Relaxed structures: amorphous SiO2/HfO2 with an oxide layer of 75% Ag and 25% Ba

Each slab has the added oxide between SiO2 below and HfO2 above. Learned potentials melted, quenched and relaxed it. DFT then relaxed only its middle, for up to 12 steps.

A slab (Ag6Ba2Hf24O101Si24), relaxed in r2SCAN:
157
Lattice="10.5 0 0 0 10.5 0 0 0 29" pbc="T T F"
O 3.003 5.303 5.328
O 2.218 7.992 5.361
O 0.328 6.162 5.561
O 0.389 10.054 5.598
O 3.007 0.001 5.891
O 3.948 2.685 5.881
Si 1.937 6.441 5.866
O 8.006 0.011 6.019
O 5.602 4.932 6.108
O 9.13 8.247 6.087
Si 1.809 9.397 6.123
Si 4.059 4.326 6.174
O 8.254 5.712 6.325
Si 9.542 6.713 6.439
Si 9.46 9.825 6.382
Si 3.913 1.186 6.6
O 5.473 0.71 6.756
Si 6.841 5.403 7.105
Si 6.946 0.243 7.262
O 2.064 6.485 7.491
O 3.537 4.511 7.654
O 1.465 8.93 7.686
O 6.519 6.773 7.928
O 9.767 10.467 7.872
O 3.166 1.264 8.046
O 10.076 6.903 7.965
O 6.835 9.361 8.132
O 7.665 1.368 8.213
O 7.048 4.171 8.161
Si 1.074 7.456 8.326
Si 9.141 1.09 8.888
Si 6.793 7.977 8.987
O 10.055 2.446 9.124
Si 3.491 4.347 9.237
Si 3.104 0.605 9.487
O 2.244 3.324 9.477
O 3.55 9.543 9.541
O 4.971 3.943 9.743
Si 6.58 4.069 9.712
O 1.049 7.397 9.928
Si 0.683 3.294 9.971
O 0.218 4.835 9.957
O 3.217 5.726 10.021
O 8.013 7.774 10.025
O 5.548 8.021 10.037
O 1.671 0.676 10.236
O 8.966 0.408 10.376
O 4.217 1.407 10.364
O 7.262 5.356 10.408
O 7.086 2.812 10.598
Si 4.334 8.787 10.734
Si 0.485 6.163 10.852
Si 8.032 6.575 11.132
O 0.805 2.74 11.503
O 9.576 6.45 11.541
Si 3.154 6.159 11.593
O 3.497 7.754 11.621
Si 1.392 1.243 11.756
Si 4.354 1.002 11.914
O 4.797 9.905 11.878
Si 9.055 0.329 12.018
O 1.587 5.965 12.01
Si 6.998 2.567 12.2
O 0.175 0.426 12.422
O 2.84 1.139 12.541
O 4.109 5.339 12.544
O 8.275 1.673 12.591
O 5.58 1.796 12.593
O 7.306 6.635 12.59
O 8.478 9.565 12.81
O 6.95 3.955 13.011
Si 7.285 5.392 13.714
Ba 6.065 8.71 14.073
O 8.667 5.229 14.486
Ag 9.888 9.47 14.531
O 3.481 3.333 14.608
Hf 4.129 5.302 14.584
O 6.047 5.882 14.623
O 3.144 6.987 14.875
Ag 5.112 1.864 15.266
Ag 9.853 3.527 15.313
O 6.435 0.043 15.65
Ag 9.69 6.538 15.735
O 1.164 9.706 15.748
O 0.949 2.138 15.926
O 1.381 4.951 16.264
Hf 2.388 8.155 16.3
Hf 2.512 3.366 16.366
O 4.028 9.283 16.363
Ag 8.296 0.695 16.524
O 4.288 4.666 16.524
Hf 1.206 0.586 17.209
O 0.447 7.371 17.151
Hf 5.503 10.133 17.494
O 2.868 1.704 17.666
O 5.906 1.523 17.804
O 2.996 6.913 17.893
O 9.902 0.999 17.98
O 6.143 6.383 17.986
Ag 8.387 5.547 18.095
Hf 1.064 5.677 18.192
O 7.098 9.124 18.208
Hf 4.484 5.398 18.35
O 1.85 9.441 18.406
O 2.569 4.26 18.518
O 7.915 3.447 18.835
O 10.345 4.253 18.757
O 4.661 9.118 19.137
Ba 9.677 8.865 19.25
O 4.882 3.799 19.442
Hf 6.394 2.405 19.497
Hf 9.655 2.487 19.455
Hf 6.326 7.736 19.451
Hf 3.038 2.537 19.572
Hf 2.926 8.167 19.561
O 1.142 1.732 19.936
O 1.262 6.837 19.915
O 4.497 6.701 20.03
O 8.052 6.926 20.006
O 8.087 1.278 20.089
O 4.536 1.351 20.09
O 2.841 2.696 21.671
O 6.338 2.696 21.667
O 9.839 2.698 21.668
O 2.842 7.943 21.654
O 6.345 7.947 21.653
O 9.848 7.944 21.651
O 6.343 5.417 21.846
O 2.843 0.168 21.858
O 6.342 0.17 21.862
O 9.845 0.17 21.856
O 2.845 5.414 21.854
O 9.844 5.416 21.852
Hf 1.093 1.284 22.15
Hf 1.095 6.531 22.134
Hf 4.594 6.533 22.133
Hf 8.094 6.534 22.132
Hf 4.592 1.285 22.154
Hf 8.094 1.285 22.151
Hf 9.841 3.95 23.25
Hf 6.343 3.952 23.247
Hf 2.843 9.192 23.242
Hf 6.344 9.194 23.243
Hf 9.845 9.193 23.239
Hf 2.844 3.949 23.252
O 1.089 2.651 23.624
O 4.595 2.654 23.628
O 8.091 2.656 23.623
O 1.093 7.895 23.61
O 4.597 7.9 23.605
O 8.096 7.901 23.605
O 1.093 5.094 23.668
O 4.595 5.098 23.668
O 8.09 5.1 23.666
O 1.093 10.337 23.671
O 4.59 10.341 23.677
O 8.096 10.342 23.672

A slab (Ag6Ba2Hf24O101Si24), relaxed in r2SCAN:
157
Lattice="10.5 0 0 0 10.5 0 0 0 29" pbc="T T F"
O 5.545 3.432 5.437
O 0.218 3.483 5.432
O 7.656 1.917 5.506
O 2.867 2.865 5.471
O 0.972 0.906 5.569
O 0.403 8.743 5.626
O 8.999 10.304 5.625
O 10.279 6.094 5.743
O 8.203 4.44 5.842
Si 1.363 2.436 5.959
Si 7.058 3.302 6.054
Si 0.024 10.211 6.147
Si 9.795 4.607 6.193
O 2.228 7.192 6.155
Si 4.264 2.882 6.316
Si 7.805 0.562 6.371
Si 0.621 7.326 6.366
O 6.435 10.212 6.366
O 4.045 9.175 6.616
O 4.459 1.349 6.845
Si 5.028 10.358 7.149
Si 3.308 7.849 7.164
O 4.31 6.599 7.454
O 1.403 2.57 7.581
O 6.815 3.069 7.625
O 4.238 3.925 7.574
O 10.083 4.404 7.804
O 0.079 10.281 7.784
O 8.265 0.832 7.916
O 2.075 5.135 7.986
O 0.199 7.421 7.95
Si 3.682 5.298 8.208
Si 1.043 3.939 8.38
O 2.537 8.238 8.553
O 5.268 10.115 8.728
Si 9.358 0.05 8.837
Si 6.888 3.533 9.213
Si 1.128 7.804 9.266
O 6.425 5.105 9.518
O 8.58 9.409 9.608
O 8.426 3.405 9.701
O 3.93 5.351 9.784
O 9.896 1.176 9.89
O 0.702 3.464 9.894
O 5.032 7.681 9.872
O 5.994 2.452 10.082
Si 5.455 9.246 10.139
O 0.638 9.056 10.191
Si 9.748 2.733 10.323
Si 5.303 6.078 10.286
O 1.273 6.575 10.316
O 4.942 0.066 11.052
O 6.743 8.829 11.086
Si 8.081 9.71 11.137
Si 5.99 1.354 11.318
O 7.515 0.734 11.427
Ba 2.617 1.955 11.686
Si 0.458 9.289 11.841
O 9.728 2.854 11.906
O 5.41 5.95 11.865
Si 1.315 6.426 11.977
O 9.307 9.416 12.114
O 0.24 5.28 12.331
O 1.242 0.042 12.368
O 2.843 6.126 12.414
O 0.866 7.88 12.534
O 5.467 2.063 12.646
Si 10.457 3.836 13.054
Si 4.321 6.08 13.113
O 1.348 3.131 13.4
Ag 6.964 3.388 13.794
Ag 8.659 1.131 13.875
O 4.566 4.857 14.118
O 4.771 7.317 14.062
O 9.327 3.735 14.199
Ag 4.651 1.233 14.475
Ag 3.86 9.049 14.902
O 0.948 6.343 15.005
Ag 10.484 8.332 15.323
Ba 1.006 1.753 15.546
O 9.433 10.47 15.555
O 3.281 0.383 15.848
O 6.531 4.314 15.801
Hf 5.288 5.966 15.784
Ag 9.274 4.858 15.993
Si 1.917 5.825 16.144
O 2.29 4.24 16.323
O 3.316 6.764 16.321
O 6.783 7.081 16.431
O 7.131 1.423 16.79
Hf 6.271 3.085 17.309
Hf 8.674 0.329 17.369
O 9.794 1.991 17.574
O 4.457 2.225 17.573
O 4.729 5.019 17.591
O 9.624 8.875 17.634
O 1.38 6.231 17.652
O 4.388 8.981 17.73
O 9.193 5.867 17.82
Hf 3.44 0.381 17.906
Hf 8.067 7.515 17.918
Hf 3.064 3.641 18.158
O 2 1.787 18.327
Hf 2.812 7.655 18.277
O 1.867 9.479 18.259
O 7.236 9.54 18.378
O 6.839 3.971 18.95
O 1.361 4.06 19.152
Hf 0.151 2.351 19.325
Hf 0.084 5.67 19.295
O 6.645 7.135 19.289
Hf 5.607 5.381 19.449
Hf 0.172 8.999 19.39
Hf 5.58 8.996 19.363
O 9.763 0.368 19.647
O 4.336 0.14 19.716
O 4.166 7.304 19.74
O 1.403 7.386 19.727
O 4.035 4.097 19.85
O 9.343 7.445 19.82
O 9.504 3.908 19.856
O 0.126 2.116 21.475
O 5.375 2.115 21.473
O 0.128 5.617 21.476
O 5.378 5.617 21.476
O 0.127 9.116 21.475
O 5.377 9.116 21.476
O 2.848 2.114 21.67
O 8.099 2.114 21.669
O 2.848 5.612 21.67
O 8.1 5.613 21.671
O 2.849 9.111 21.671
O 8.099 9.113 21.671
Hf 3.962 0.363 21.958
Hf 9.213 0.363 21.958
Hf 3.962 3.862 21.958
Hf 9.214 3.862 21.959
Hf 3.964 7.363 21.96
Hf 9.213 7.364 21.959
Hf 1.377 2.112 23.059
Hf 6.626 2.111 23.059
Hf 1.377 5.611 23.061
Hf 6.627 5.611 23.06
Hf 1.377 9.11 23.06
Hf 6.627 9.111 23.059
O 0.081 0.365 23.432
O 5.33 0.367 23.431
O 0.081 3.865 23.433
O 5.331 3.865 23.431
O 0.08 7.367 23.435
O 5.33 7.366 23.434
O 2.522 0.361 23.481
O 7.772 0.361 23.481
O 2.523 3.861 23.484
O 7.773 3.861 23.483
O 2.522 7.359 23.483
O 7.771 7.361 23.483

A slab (Ag6Ba2Hf24O101Si24), relaxed in r2SCAN:
157
Lattice="10.5 0 0 0 10.5 0 0 0 29" pbc="T T F"
O 1.528 5.65 5.324
O 10.086 7.745 5.424
O 2.357 2.89 5.526
O 7.409 8.107 5.512
O 4.692 8.739 5.465
O 2.846 0.21 5.573
O 0.362 1.265 5.599
O 3.949 4.829 5.949
O 2.122 8.178 5.944
Si 0.961 7.053 6.006
O 8.904 10.155 5.993
Si 1.901 1.433 6.087
Si 2.369 4.428 6.079
Si 8.849 8.543 6.145
O 8.444 2.309 6.225
O 6.804 4.389 6.238
Si 3.306 9.261 6.171
Si 5.981 8.136 6.275
Si 9.491 1.085 6.445
Si 5.364 5.053 6.719
O 5.612 6.641 6.759
Si 8.04 3.655 7.048
O 9.398 4.539 7.3
O 1.598 4.3 7.535
O 0.579 6.617 7.523
O 6.166 9.104 7.583
O 1.927 1.31 7.72
O 8.875 8.168 7.719
O 3.611 9.394 7.771
O 9.86 1.13 8.032
Si 0.256 5.11 8.038
O 5.057 4.369 8.15
O 7.438 3.297 8.525
Si 4.966 9.235 8.662
Si 0.757 1.27 8.837
Si 6.118 3.865 9.277
Si 8.618 8.27 9.315
O 4.591 7.814 9.363
O 0.308 5.356 9.659
O 8.631 9.888 9.72
O 0.724 2.582 9.764
O 5.312 10.297 9.814
O 0.843 10.446 9.772
O 7.395 7.423 9.897
O 5.523 2.658 10.177
O 6.626 5.021 10.212
O 10.046 8.098 10.192
Ag 7.505 1.21 10.5
Si 10.1 9.708 10.504
O 2.541 6.743 10.705
O 3.067 2.168 10.813
Si 3.976 7.5 10.831
Si 1.236 5.776 10.969
Si 1.618 2.799 11.105
Si 6.743 6.394 11.06
Si 4.542 2.309 11.427
O 1.847 4.339 11.446
O 5.181 6.666 11.521
Si 5.247 9.945 11.46
O 3.932 8.951 11.613
O 6.603 9.419 12.012
O 10.015 10.283 12.004
O 4.889 0.898 12.117
O 8.756 2.188 12.081
O 0.39 6.269 12.245
O 0.937 1.972 12.309
O 7.684 6.215 12.309
O 4.714 3.482 12.54
Ag 8.427 4.25 12.529
Si 9.958 1.322 12.642
Ag 7.998 8.398 13.19
O 1.751 8.127 13.573
Si 0.599 7.038 13.695
Si 4.226 3.461 14.091
O 10.046 1.117 14.243
O 9.607 7.475 14.252
Ba 2.094 0.039 14.404
O 3.381 2.234 14.477
O 4.622 4.697 14.941
O 0.937 6.101 15.019
Ag 9.568 2.979 15.117
Ag 9.222 9.948 15.21
Ba 3.353 6.945 15.539
O 9.142 4.695 16.109
Hf 9.71 6.585 16.19
O 2.234 9.086 16.487
O 9.029 8.509 16.701
Ag 5.479 3.848 17.076
O 3.447 2.798 17.794
O 3.506 5.62 17.806
O 0.408 5.977 17.819
O 8.072 6.212 17.755
O 7.322 0.493 17.922
O 0.324 0.51 17.956
O 0.345 3.281 17.994
O 7.444 3.309 17.975
O 3.958 0.013 18.203
Hf 9.065 4.375 18.209
Hf 2.134 4.146 18.325
Hf 1.95 9.656 18.31
Hf 9.098 9.833 18.251
Hf 5.824 9.741 18.504
O 5.336 7.79 18.558
O 0.074 8.661 18.996
O 7.62 8.732 19.208
O 2.445 7.975 19.334
Hf 3.821 1.726 19.504
Hf 7.329 1.964 19.535
Hf 3.953 6.603 19.458
Hf 7.295 6.812 19.469
Hf 0.317 1.827 19.591
Hf 0.582 6.891 19.61
O 5.516 2.722 19.712
O 9.119 3.012 19.835
O 2.106 2.916 19.913
O 2.064 0.403 20.022
O 9.136 0.466 20.014
O 2.124 5.518 20.015
O 9.178 5.824 19.979
O 5.711 0.246 20.111
O 5.695 5.689 20.053
O 0.39 1.567 21.699
O 3.891 1.565 21.701
O 7.393 1.568 21.7
O 0.393 6.815 21.698
O 3.892 6.815 21.696
O 7.391 6.818 21.698
O 0.396 4.289 21.895
O 3.894 4.289 21.896
O 7.393 4.29 21.894
O 0.398 9.54 21.896
O 3.894 9.539 21.896
O 7.394 9.541 21.895
Hf 2.146 0.154 22.186
Hf 5.644 0.154 22.185
Hf 9.146 0.154 22.183
Hf 2.144 5.404 22.183
Hf 5.644 5.404 22.182
Hf 9.144 5.404 22.181
Hf 0.394 2.817 23.284
Hf 3.894 2.819 23.285
Hf 7.394 2.819 23.284
Hf 0.395 8.067 23.283
Hf 3.893 8.066 23.283
Hf 7.393 8.068 23.283
O 2.142 1.526 23.655
O 5.644 1.526 23.655
O 9.144 1.522 23.656
O 2.144 3.967 23.713
O 5.644 3.966 23.71
O 9.144 3.963 23.706
O 2.146 6.775 23.652
O 5.642 6.774 23.653
O 9.143 6.772 23.653
O 2.144 9.216 23.715
O 5.644 9.215 23.711
O 9.145 9.212 23.706

A slab (Ag6Ba2Hf24O101Si24), relaxed in r2SCAN:
157
Lattice="10.5 0 0 0 10.5 0 0 0 29" pbc="T T F"
O 2.8 1.732 5.386
O 3.78 4.45 5.479
O 2.109 9.531 5.619
O 5.702 6.305 5.734
O 2.849 6.98 5.811
Si 4.111 5.93 6.13
Si 3.501 2.99 6.168
O 8.087 7.658 6.205
Si 2.239 0.499 6.317
O 0.204 7.961 6.517
Si 1.842 8.138 6.46
O 8.111 5.045 6.607
Si 7.133 6.383 6.606
O 0.777 1.049 6.744
O 4.866 2.257 6.658
O 9.102 10.183 6.722
O 8.94 2.442 7.031
Si 9.228 8.556 6.974
Si 9.775 1.052 7.331
O 2.535 3.349 7.433
O 3.264 0.193 7.598
Si 8.142 3.76 7.632
O 4.159 5.885 7.754
O 6.579 3.515 7.91
O 2.259 8.384 8.029
Si 5.511 2.351 8.133
O 6.653 6.576 8.149
O 4.837 8.443 8.162
Si 3.508 9.333 8.492
Si 5.133 6.892 8.597
O 8.918 8.432 8.565
O 6.283 1.079 8.778
O 9.939 0.973 8.951
Si 2.794 3.078 9.002
O 8.663 4.085 9.143
O 4.367 2.756 9.201
O 1.848 1.858 9.376
O 3.42 9.578 10.05
Si 0.534 1.301 10.093
O 2.517 4.288 10.067
Si 8.439 8.616 10.091
O 4.899 6.781 10.185
Si 6.839 0.865 10.321
O 7.742 10.048 10.29
Si 8.032 3.718 10.587
O 7.36 7.527 10.636
O 7.779 2.119 10.723
O 6.561 4.352 10.79
O 1.067 0.004 10.884
O 9.718 8.471 11.021
O 10.485 2.345 11.199
Si 2.345 9.607 11.25
Si 5.919 7.332 11.326
O 5.669 0.678 11.442
Si 2.873 4.305 11.667
O 1.72 8.181 11.68
O 8.833 4.447 11.768
O 4.424 4.006 12.03
O 5.42 8.656 12.069
Si 0.161 8.019 12.238
O 2.275 2.91 12.332
Si 5.9 4.567 12.251
O 3.315 10.22 12.417
O 2.468 5.552 12.516
O 5.975 6.202 12.493
Si 4.987 10.16 12.525
O 10.271 6.456 12.569
Si 0.722 2.575 12.652
Si 9.579 5.071 13.049
O 0.16 3.914 13.417
O 0.608 1.306 13.594
O 6.427 3.897 13.609
O 0.073 8.899 13.563
Ag 2.176 6.78 14.107
O 5.238 10.418 14.075
O 8.657 5.32 14.374
Ag 7.165 7.195 14.392
Ag 9.622 1.85 14.924
Ba 3.601 3.946 14.901
Ba 2.231 10.292 14.876
Ag 9.859 7.572 15.082
Hf 7.077 4.247 15.521
Ag 6.277 9.434 15.599
O 5.662 5.857 15.651
O 1.764 7.87 15.806
O 2.329 2.144 16.09
O 8.407 2.827 16.238
O 5.678 2.908 16.178
O 6.939 8.19 17.247
O 7.324 5.27 17.403
O 3.591 5.526 17.435
O 7.282 0.381 17.52
O 0.448 5.964 17.506
Hf 5.571 6.684 17.493
Ag 8.983 7.049 17.457
Hf 2.177 7.103 17.524
O 3.861 0.325 17.555
O 4.033 8.053 17.6
O 0.253 0.846 17.739
Hf 5.559 1.62 17.705
Hf 8.828 1.767 17.91
Hf 2.263 1.769 17.954
O 4.1 2.74 18.568
O 6.987 2.652 18.726
O 1.742 3.503 18.847
O 9.369 3.473 18.82
O 1.799 8.654 18.775
O 9.145 8.732 18.997
Hf 0.275 4.88 19.148
Hf 3.926 9.505 19.128
Hf 7.245 9.506 19.113
Hf 3.597 4.544 19.175
Hf 7.511 4.488 19.202
Hf 0.236 9.897 19.219
O 5.538 5.481 19.379
O 5.632 8.38 19.475
O 5.532 0.429 19.574
O 2.107 0.521 19.677
O 8.977 0.657 19.685
O 9.011 5.834 19.717
O 2.087 5.93 19.66
O 0.295 4.637 21.3
O 3.795 4.636 21.296
O 7.295 4.635 21.298
O 0.294 9.887 21.296
O 3.796 9.885 21.297
O 7.295 9.886 21.298
O 0.295 1.913 21.494
O 3.795 1.912 21.492
O 7.296 1.913 21.494
O 0.296 7.165 21.49
O 3.795 7.163 21.494
O 7.297 7.162 21.494
Hf 2.044 0.8 21.779
Hf 5.545 0.8 21.781
Hf 9.044 0.801 21.781
Hf 9.046 6.05 21.781
Hf 2.045 6.05 21.782
Hf 5.545 6.05 21.782
Hf 0.296 3.386 22.882
Hf 3.796 3.386 22.88
Hf 7.295 3.387 22.882
Hf 0.296 8.635 22.88
Hf 3.796 8.636 22.881
Hf 7.297 8.635 22.881
O 2.045 2.24 23.304
O 5.545 2.24 23.306
O 9.046 2.241 23.306
O 2.048 4.68 23.254
O 5.541 4.681 23.255
O 9.042 4.682 23.256
O 2.044 7.49 23.306
O 5.546 7.49 23.306
O 9.048 7.489 23.306
O 2.044 9.931 23.252
O 5.545 9.93 23.254
O 9.044 9.93 23.254

A slab (Ag6Ba2Hf24O101Si24), relaxed in r2SCAN:
157
Lattice="10.5 0 0 0 10.5 0 0 0 29" pbc="T T F"
O 2.996 5.014 5.206
O 5.246 6.572 5.546
O 5.366 3.873 5.606
Si 4.455 5.193 5.909
O 7.318 8.254 6.141
O 0.257 4.085 6.17
O 7.016 1.911 6.345
Si 1.819 4.564 6.273
O 10.146 8.079 6.495
Si 5.887 7.631 6.631
O 3.101 0.407 6.727
O 2.465 3.141 6.794
Si 5.922 2.995 6.867
O 1.563 6.036 6.937
O 4.772 8.794 6.884
Si 8.675 8.676 6.979
O 8.685 10.321 7.027
O 2.119 8.527 7.313
Si 8.118 1.306 7.379
Si 0.922 7.451 7.376
Si 3.167 1.871 7.475
O 9.255 2.443 7.49
Si 3.418 9.474 7.46
O 4.739 2.2 7.623
Si 10.026 3.853 7.623
O 4.248 5.209 7.566
O 6.521 4.073 7.957
O 9.201 5.213 8.024
O 6.17 6.789 8.004
O 8.483 7.932 8.404
Si 5.619 5.339 8.477
O 7.323 1.287 8.794
O 0.644 3.569 8.777
O 2.486 1.594 8.93
Si 9.276 6.598 8.923
O 0.328 7.123 8.869
O 3.622 9.763 9.062
Si 2.643 0.269 9.86
O 9.062 10.241 9.877
O 1.223 9.995 10.003
O 5.453 5.279 10.066
Si 7.585 0.441 10.192
Ag 6.699 7.873 10.269
Si 0.467 3.293 10.37
O 8.828 6.538 10.465
O 6.351 10.011 10.498
O 0.258 1.728 10.632
Ag 1.788 6.259 10.556
Si 10.393 0.169 10.676
O 9.604 3.974 10.963
O 1.716 3.943 11.113
O 3.349 0.617 11.287
O 3.725 6.84 11.346
O 7.95 1.401 11.46
Si 4.737 5.619 11.567
Ag 4.658 8.827 11.703
Ag 5.176 2.408 11.753
Si 9.2 7.008 12.01
O 0.215 7.625 12.014
O 4.036 4.268 12.139
O 10.249 10.181 12.195
Si 9.386 4.131 12.572
O 5.936 6.078 12.558
O 8.138 8.006 12.655
O 2.12 9.444 12.802
Si 2.832 0.401 12.865
O 9.027 5.676 12.893
Si 0.557 8.988 12.935
Si 7.877 1.633 13.093
O 8.108 3.289 13.111
Hf 2.225 3.666 13.126
O 2.018 1.726 13.208
O 6.299 1.27 13.395
O 0.224 3.84 13.418
O 4.018 0.323 13.908
Hf 6.706 7.296 13.906
O 5.905 9.12 13.889
O 8.781 1.036 14.222
Si 5.562 0.145 14.371
O 0.174 8.741 14.434
O 2.985 4.292 14.809
Ag 0.503 6.852 15.219
O 7.26 6.41 15.504
Ba 8.981 3.48 15.846
O 5.805 0.473 15.896
O 4.598 6.13 15.938
Si 4.043 4.617 15.998
O 5.237 3.499 16.068
Ba 9.063 9.761 16.142
O 0.429 5.179 16.341
O 6.626 8.693 16.594
Hf 6.021 6.959 17.157
O 3.445 4.346 17.53
O 9.329 1.261 17.738
O 3.916 1.008 17.825
Hf 5.575 10.081 17.757
O 8.89 4.726 17.934
O 9.635 7.789 17.878
O 4.499 8.286 17.944
Hf 5.044 2.82 17.968
Hf 0.046 5.942 18.096
O 6.464 1.467 18.418
Ag 0.313 2.513 18.543
O 1.891 6.681 18.734
O 6.096 4.23 18.822
O 7.034 6.744 18.879
O 7.164 9.662 18.941
O 1.842 9.735 19.108
O 1.006 4.334 19.176
Hf 8.232 1.024 19.391
Hf 2.873 4.822 19.446
Hf 3.079 8.141 19.403
Hf 8.482 8.157 19.449
Hf 2.873 0.817 19.5
Hf 7.83 4.779 19.544
O 3.784 2.894 19.785
O 8.79 2.921 19.997
O 9.354 6.311 20.029
O 4.059 6.386 20.037
O 9.391 9.934 20.034
O 4.266 9.976 19.985
O 2.845 1.162 21.637
O 8.096 1.162 21.626
O 2.846 4.641 21.635
O 8.097 4.639 21.627
O 2.859 8.15 21.632
O 8.11 8.151 21.622
O 0.126 1.153 21.832
O 5.374 1.152 21.831
O 0.127 4.646 21.833
O 5.375 4.646 21.831
O 0.137 8.149 21.823
O 5.385 8.15 21.819
Hf 4.258 2.9 22.122
Hf 9.51 2.898 22.116
Hf 4.27 6.399 22.113
Hf 9.523 6.397 22.109
Hf 4.27 9.9 22.115
Hf 9.522 9.899 22.107
Hf 1.6 1.15 23.223
Hf 6.853 1.151 23.215
Hf 1.602 4.646 23.222
Hf 6.853 4.646 23.215
Hf 1.608 8.148 23.216
Hf 6.86 8.149 23.207
O 0.452 2.898 23.645
O 2.896 2.901 23.604
O 5.705 2.9 23.644
O 8.147 2.9 23.595
O 0.463 6.402 23.64
O 2.904 6.398 23.586
O 5.715 6.404 23.636
O 8.155 6.398 23.578
O 0.462 9.896 23.639
O 2.904 9.901 23.587
O 5.716 9.897 23.637
O 8.155 9.902 23.576

A slab (Ag6Ba2Hf24O101Si24), relaxed in r2SCAN:
157
Lattice="10.5 0 0 0 10.5 0 0 0 29" pbc="T T F"
O 10.183 8.895 5.199
O 0.717 1.18 5.422
O 10.373 3.712 5.548
O 9.416 6.224 5.47
O 7.665 4.291 5.82
O 4.187 0.811 5.917
Si 0.645 10.102 5.894
O 5.076 3.48 5.962
Si 9.2 7.764 5.965
O 7.568 8.087 6.019
O 2.205 9.547 6.05
O 2.51 2.918 6.099
Si 9.216 4.729 6.124
Si 0.905 2.618 6.225
O 4.89 8.663 6.372
Si 3.995 2.358 6.491
O 5.842 6.102 6.529
Si 6.223 4.49 6.568
Si 3.746 9.859 6.591
Si 6.169 7.696 6.828
O 10.27 10.38 7.228
O 9.73 7.758 7.5
O 0.59 2.769 7.845
O 9.373 4.705 7.754
O 4.166 2.169 8.111
O 6.368 3.982 8.096
Si 9.988 9.17 8.241
O 3.679 10.112 8.211
O 6.127 0.39 8.393
O 6.428 7.874 8.451
Si 10.389 3.931 8.767
Si 4.596 0.791 8.874
O 0.977 9.071 8.862
O 8.571 9.499 8.918
O 0.864 4.98 9.504
Si 7.218 10.27 9.484
Si 6.434 4.325 9.651
O 7.248 5.705 9.722
O 9.627 3.072 9.936
Si 6.684 7.207 9.946
O 7.959 0.917 10.346
O 4.953 4.455 10.267
O 4.317 0.836 10.441
Si 1.608 8.833 10.353
O 6.073 9.496 10.483
O 7.149 3.285 10.65
O 3.231 8.923 10.582
O 0.999 7.375 10.733
Si 8.463 2.368 10.808
Si 1.324 5.807 10.816
O 5.272 6.983 10.761
O 7.955 7.8 10.781
O 2.894 5.719 11.006
Si 4.529 9.825 11.082
Si 4.467 5.637 11.262
O 0.919 9.897 11.359
O 0.58 5.206 12.133
O 8.888 2.213 12.378
Si 8.178 8.049 12.374
O 9.116 9.376 12.582
O 4.506 10.046 12.663
O 4.747 5.356 12.816
Si 0.206 9.749 12.82
O 9.1 6.808 12.991
O 6.803 7.967 13.12
Ag 5.731 1.26 13.253
Si 10.125 5.629 13.355
Ag 2.621 0.516 13.589
O 0.885 8.495 13.64
O 0.397 0.58 13.685
O 9.106 4.411 13.693
Si 8.562 2.879 13.821
Ag 4.685 8.156 13.943
O 6.963 2.912 14.098
Ba 6.744 5.696 14.332
Ag 3.622 4.93 14.544
O 0.453 5.87 14.742
Ag 8.994 10.39 14.969
O 9.074 2.439 15.331
O 6.839 0.524 15.381
O 3.075 7.522 15.407
Hf 1.092 7.704 15.405
O 3.854 0.131 15.565
O 6.545 8.279 15.715
O 9.554 8.368 16.219
Hf 7.12 2.303 16.301
O 6.162 4.001 16.399
O 1.367 9.616 16.404
Ba 0.851 3.562 16.548
Hf 5.666 9.921 16.53
O 3.066 4.933 16.596
Si 2.847 10.232 16.753
Hf 3.673 6.676 17.189
Hf 7.718 7.69 17.154
O 8.336 5.722 17.449
O 5.724 6.517 17.471
O 5.726 1.237 17.57
O 1.509 7.18 17.588
O 3.8 9.189 17.603
O 2.401 1.065 17.663
Hf 10.313 9.385 17.849
O 9.574 0.692 18.008
O 6.892 9.242 18.069
Hf 6.473 4.793 18.228
O 7.599 2.901 18.3
O 9.321 7.87 18.74
O 9.994 3.862 18.885
Hf 9.328 5.782 19.243
O 5.199 3.733 19.27
O 3.633 6.664 19.291
O 1.39 9.396 19.279
Hf 5.831 1.91 19.463
Hf 9.23 2.067 19.468
Hf 2.272 0.671 19.575
Hf 1.916 7.435 19.565
Ag 6.238 8.461 19.898
O 7.531 5.624 19.994
O 4.176 0.835 20.095
O 7.564 1.085 20.144
O 0.522 1.286 20.141
O 0.628 6.09 20.133
O 2.301 2.21 21.742
O 5.8 2.207 21.742
O 9.306 2.212 21.744
O 2.299 7.459 21.74
O 5.803 7.456 21.738
O 9.311 7.462 21.741
O 2.297 4.932 21.939
O 5.799 4.929 21.935
O 9.301 4.932 21.935
O 2.302 10.182 21.942
O 5.801 10.18 21.936
O 9.303 10.182 21.94
Hf 0.552 0.797 22.228
Hf 4.05 0.796 22.227
Hf 7.55 0.794 22.227
Hf 0.549 6.049 22.224
Hf 4.048 6.044 22.221
Hf 7.549 6.044 22.223
Hf 2.296 3.459 23.327
Hf 5.797 3.458 23.327
Hf 9.3 3.461 23.327
Hf 2.301 8.708 23.327
Hf 5.801 8.706 23.325
Hf 9.303 8.71 23.329
O 0.55 2.168 23.7
O 4.048 2.163 23.7
O 7.546 2.163 23.698
O 4.049 4.604 23.748
O 7.548 4.605 23.75
O 0.55 7.416 23.701
O 4.052 7.411 23.694
O 7.551 7.413 23.694
O 0.546 4.61 23.754
O 0.552 9.858 23.757
O 4.052 9.853 23.752
O 7.549 9.854 23.753
